Relaxed surfaces of Ta3C6Ti4AlGa (P2/m)

Miller indices refer to the conventional cell with roughly a = 5.4 Å, b = 3.1 Å, c = 21.4 Å, beta = 94.8°. A slab's termination, or an adsorbate's site, needn't be the most stable one. Unless it was free, the lattice is the bulk crystal's, which may come from another functional.

A (001) slab (2 Al, 12 C, 2 Ga, 6 Ta and 8 Ti atoms), relaxed in r2SCAN:
30
Lattice="3.1036 0 0 0 5.3751 0 0 0 34.2789" pbc="T T F"
Al 0 1.806 7.433
Ga 1.552 4.476 7.495
Ti 0 0.005 9.608
Ti 1.552 2.685 9.61
C 1.552 0.895 10.727
C 0 3.586 10.724
Ta 0 1.793 12.044
Ta 1.552 4.48 12.044
C 0 0.001 13.345
C 1.552 2.688 13.346
Ti 1.552 0.896 14.589
Ti 0 3.584 14.589
C 0 1.792 15.847
C 1.552 4.479 15.847
Ta 0 0 17.139
Ta 1.552 2.688 17.139
C 1.552 0.896 18.432
C 0 3.583 18.432
Ti 0 1.791 19.69
Ti 1.552 4.479 19.69
C 1.552 2.687 20.933
C 0 5.374 20.934
Ta 1.552 0.896 22.235
Ta 0 3.582 22.235
C 0 1.789 23.555
C 1.552 4.48 23.552
Ti 1.552 2.69 24.669
Ti 0 5.37 24.671
Ga 1.552 0.899 26.784
Al 0 3.569 26.846

A (115) slab (10 Al, 60 C, 10 Ga, 30 Ta and 40 Ti atoms), relaxed in r2SCAN:
150
Lattice="6.2068 0 0 0.0258 25.7269 0 0 0 24.3789" pbc="T T F"
Ga 4.725 17.49 7.436
C 1.557 13.762 7.493
C 4.647 13.761 7.48
Ti 6.206 15.097 7.519
Al 1.44 17.568 7.511
Al 4.721 20.114 7.481
Ga 1.572 20.208 7.466
C 1.552 10.646 7.619
C 4.655 10.645 7.618
Ti 3.101 15.138 7.601
C 1.552 7.579 7.707
C 4.656 7.578 7.706
Ta 3.102 12.187 7.732
Ta 6.209 12.176 7.734
C 1.552 1.376 7.794
C 4.657 1.377 7.796
C 1.552 4.475 7.76
C 4.656 4.475 7.761
Ti 3.104 9.122 7.811
Ti 6.207 9.118 7.812
C 1.581 23.958 7.809
C 4.682 23.96 7.806
Ti 3.104 2.924 7.919
Ti 6.208 2.925 7.919
Ta 3.104 6.05 7.872
Ta 6.207 6.049 7.872
Ti 0.028 22.563 7.963
Ti 3.133 22.555 7.964
Ta 0.026 25.594 7.973
Ta 3.131 25.592 7.974
Al 3.137 18.762 9.471
Ga 6.22 18.838 9.573
Ti 1.552 13.809 9.735
Ti 4.658 13.787 9.711
C 3.102 12.333 9.835
C 6.21 12.333 9.834
C 3.104 6.091 9.925
C 6.207 6.091 9.925
C 3.104 9.158 9.864
C 6.207 9.159 9.864
Ta 4.655 10.748 9.895
Ta 1.553 10.75 9.896
C 3.104 2.943 9.964
C 6.207 2.943 9.964
Ta 1.552 4.5 10.038
Ta 4.655 4.502 10.038
Ti 1.553 7.649 9.992
Ti 4.655 7.649 9.993
Al 6.178 16.196 9.992
C 0.027 25.596 10.023
C 3.13 25.596 10.023
Ti 1.553 1.415 10.085
Ti 4.656 1.418 10.085
Ga 3.145 16.133 10.059
C 0.027 22.409 10.055
C 3.129 22.413 10.054
Ta 1.578 23.983 10.113
Ta 4.682 23.987 10.115
Ti 1.582 20.987 10.211
Ti 4.677 20.988 10.208
Ti 3.106 12.28 11.961
Ti 6.207 12.291 11.959
Al 1.59 17.128 12.003
Ga 4.673 17.206 11.989
C 1.552 7.655 12.104
C 4.656 7.655 12.103
Ta 3.103 9.243 12.076
Ta 6.208 9.245 12.076
C 4.657 10.847 12.1
C 1.551 10.851 12.1
C 1.552 1.405 12.194
C 4.656 1.404 12.194
Ta 3.104 2.992 12.189
Ta 6.207 2.992 12.189
C 1.552 4.58 12.185
C 4.656 4.58 12.185
Ti 3.103 6.114 12.156
Ti 6.208 6.115 12.156
Ti 0.026 25.596 12.223
Ti 3.13 25.597 12.223
C 1.576 20.864 12.279
C 4.682 20.86 12.279
Ta 0.025 22.466 12.303
Ta 3.13 22.468 12.303
C 1.578 24.056 12.276
C 4.681 24.056 12.275
Ga 1.56 14.506 12.39
Al 4.643 14.583 12.375
Ti 0.026 19.42 12.419
Ti 3.128 19.431 12.418
Ti 1.556 10.723 14.171
Ti 4.651 10.724 14.168
Ta 1.552 1.483 14.341
Ta 4.655 1.485 14.341
Ti 1.552 4.566 14.294
Ti 4.654 4.569 14.294
Ta 1.552 7.725 14.264
Ta 4.655 7.728 14.265
C 3.104 9.298 14.325
C 6.206 9.302 14.324
Ga 3.089 15.578 14.32
C 3.104 3.042 14.415
C 6.207 3.041 14.414
C 3.103 6.115 14.356
C 6.207 6.115 14.356
Al 0.055 15.515 14.387
Ti 1.578 24.062 14.386
Ti 4.681 24.062 14.387
C 0.023 19.378 14.545
C 3.131 19.378 14.544
Ta 1.578 20.963 14.484
Ta 4.681 20.961 14.483
C 0.026 22.552 14.514
C 3.129 22.553 14.515
C 0.026 25.62 14.454
C 3.13 25.62 14.454
Ti 4.682 17.902 14.644
Ti 1.575 17.924 14.668
Ga 0.013 12.873 14.806
Al 3.096 12.949 14.908
Ta 3.102 6.119 16.405
Ta 6.207 6.117 16.406
Ti 6.206 9.148 16.416
Ti 3.101 9.156 16.415
Ti 3.103 3.06 16.46
Ti 6.207 3.06 16.46
Ta 0.026 25.662 16.507
Ta 3.13 25.661 16.507
C 1.552 1.51 16.618
C 4.655 1.51 16.619
C 1.551 4.607 16.583
C 4.655 4.608 16.585
C 1.551 7.751 16.572
C 4.652 7.753 16.57
Ta 0.024 19.535 16.645
Ta 3.132 19.524 16.646
Ti 0.026 22.593 16.567
Ti 3.13 22.589 16.568
C 1.578 24.133 16.672
C 4.681 24.133 16.672
Ti 3.132 16.573 16.777
C 1.578 21.066 16.761
C 4.681 21.066 16.76
Ga 4.662 11.503 16.913
Al 1.512 11.597 16.898
Al 4.794 14.143 16.868
Ga 1.508 14.221 16.943
Ti 0.028 16.614 16.86
C 1.586 17.95 16.899
C 4.676 17.949 16.886

A (10-3) slab (6 Al, 36 C, 6 Ga, 18 Ta and 24 Ti atoms), relaxed in r2SCAN with the first 30 atoms held:
90
Lattice="3.1036 0 0 0 25.7504 0 0 0 26.5696" pbc="T T F"
Ti 0 3.267 11.911
Ta 0 0.233 12.03
C 1.552 1.83 12.022
Ga 1.552 8.238 12.011
C 1.552 21.329 12.142
Ti 0 22.864 12.095
C 1.552 24.406 12.05
Ti 0 16.645 12.232
C 1.552 18.18 12.185
Ta 0 19.754 12.163
Ga 1.552 5.52 12.316
C 1.552 11.928 12.305
Ta 0 13.526 12.297
C 1.552 15.103 12.277
Ti 0 10.491 12.416
Ti 1.552 1.754 14.13
Al 0 6.734 14.167
C 0 0.327 14.257
Ti 1.552 21.365 14.325
C 0 22.907 14.282
Ta 1.552 24.485 14.263
C 0 16.681 14.415
Ta 1.552 18.255 14.394
C 0 19.83 14.373
C 0 10.433 14.532
Ta 1.552 12.026 14.525
C 0 13.604 14.506
Ti 1.552 15.146 14.463
Al 0 4.026 14.621
Ti 1.552 9.007 14.658
C 1.552 4.782 7.453
Ga 1.552 8.537 7.488
Ga 1.552 11.166 7.505
C 1.552 1.649 7.564
Ti 0 6.141 7.56
Ta 0 3.193 7.682
C 1.552 21.213 7.7
C 1.552 24.322 7.652
Ti 0 0.114 7.752
C 1.552 14.968 7.795
C 1.552 18.115 7.76
Ta 0 22.786 7.81
Ta 0 16.605 7.947
Ti 0 19.661 7.87
Ti 0 13.568 7.965
Al 0 9.858 9.479
Ti 1.552 4.79 9.686
C 0 0.153 9.809
Ta 1.552 1.739 9.833
C 0 3.326 9.783
C 0 19.688 9.95
C 0 22.838 9.877
Ti 1.552 24.388 9.924
C 0 16.626 10.012
Ti 1.552 18.167 10.039
Ta 1.552 21.237 9.958
Al 0 7.176 10.075
C 0 13.451 10.065
Ta 1.552 15.027 10.095
Ti 1.552 12.038 10.219
Ti 0 0.233 16.354
Ti 0 19.839 16.516
C 1.552 21.382 16.541
Ta 0 22.98 16.459
C 1.552 24.56 16.495
Ga 1.552 5.107 16.573
Ti 0 13.624 16.631
Ta 0 16.772 16.598
C 1.552 18.319 16.606
Ta 0 10.529 16.723
C 1.552 12.114 16.748
C 1.552 15.173 16.679
C 1.552 8.941 16.779
Ti 0 7.47 16.856
Ga 1.552 2.427 16.97
Ta 1.552 21.387 18.608
Ti 1.552 24.412 18.596
Ta 1.552 15.226 18.746
Ti 1.552 18.343 18.686
Ti 1.552 12.156 18.805
C 0 19.884 18.797
C 0 23.017 18.761
Ta 1.552 9.087 18.874
C 0 13.693 18.907
C 0 16.796 18.857
Al 0 3.73 19.014
Ti 1.552 6.159 19.025
C 0 10.625 18.993
Al 0 1.062 19.112
C 0 7.509 19.105
